Relaxed structures: Fm-3m Rh(110) on F-43m SiC(110)

4 cells of Rh(110) on 3 of SiC(110), with [1-10] along [1-1-2]; the film is strained by −0.7% and −0.7% in the plane and +0.7% along its normal. The learned potential PET-MAD placed the film on the substrate, for up to three pairs of terminations. DFT then relaxed up to 6 Å on each side of the interface, with the rest of the substrate held and the rest of the film rigid, and the same atoms of each slab alone.

The strained slab of Fm-3m Rh(110) alone (Rh36), relaxed in r2SCAN+rVV10:
36
Lattice="3.0762 4.3503 0 -6.1523 4.3503 0 0 0 24" pbc="T T F"
Rh 0.676 1.906 6.735
Rh -2.4 4.081 6.735
Rh 2.215 4.081 6.735
Rh -0.862 6.256 6.735
Rh -1.631 1.906 7.963
Rh -4.707 4.081 7.963
Rh -0.093 4.081 7.963
Rh -3.169 6.256 7.963
Rh 0.676 1.906 9.317
Rh -2.4 4.081 9.317
Rh 2.214 4.081 9.317
Rh -0.862 6.256 9.317
Rh -1.631 1.906 10.678
Rh -4.707 4.081 10.678
Rh -0.093 4.081 10.678
Rh -3.169 6.256 10.678
Rh 0.676 1.906 12.011
Rh -2.4 4.082 12.011
Rh 2.214 4.082 12.011
Rh -0.862 6.257 12.011
Rh -1.631 1.906 13.31
Rh -4.708 4.081 13.31
Rh -0.093 4.081 13.31
Rh -3.169 6.256 13.31
Rh 0.678 1.907 14.685
Rh -2.398 4.082 14.685
Rh 2.216 4.082 14.685
Rh -0.86 6.257 14.685
Rh -1.63 1.904 16.049
Rh -4.706 4.079 16.049
Rh -0.092 4.079 16.049
Rh -3.168 6.255 16.049
Rh 0.679 1.903 17.264
Rh -2.397 4.078 17.264
Rh 2.217 4.078 17.264
Rh -0.859 6.253 17.264
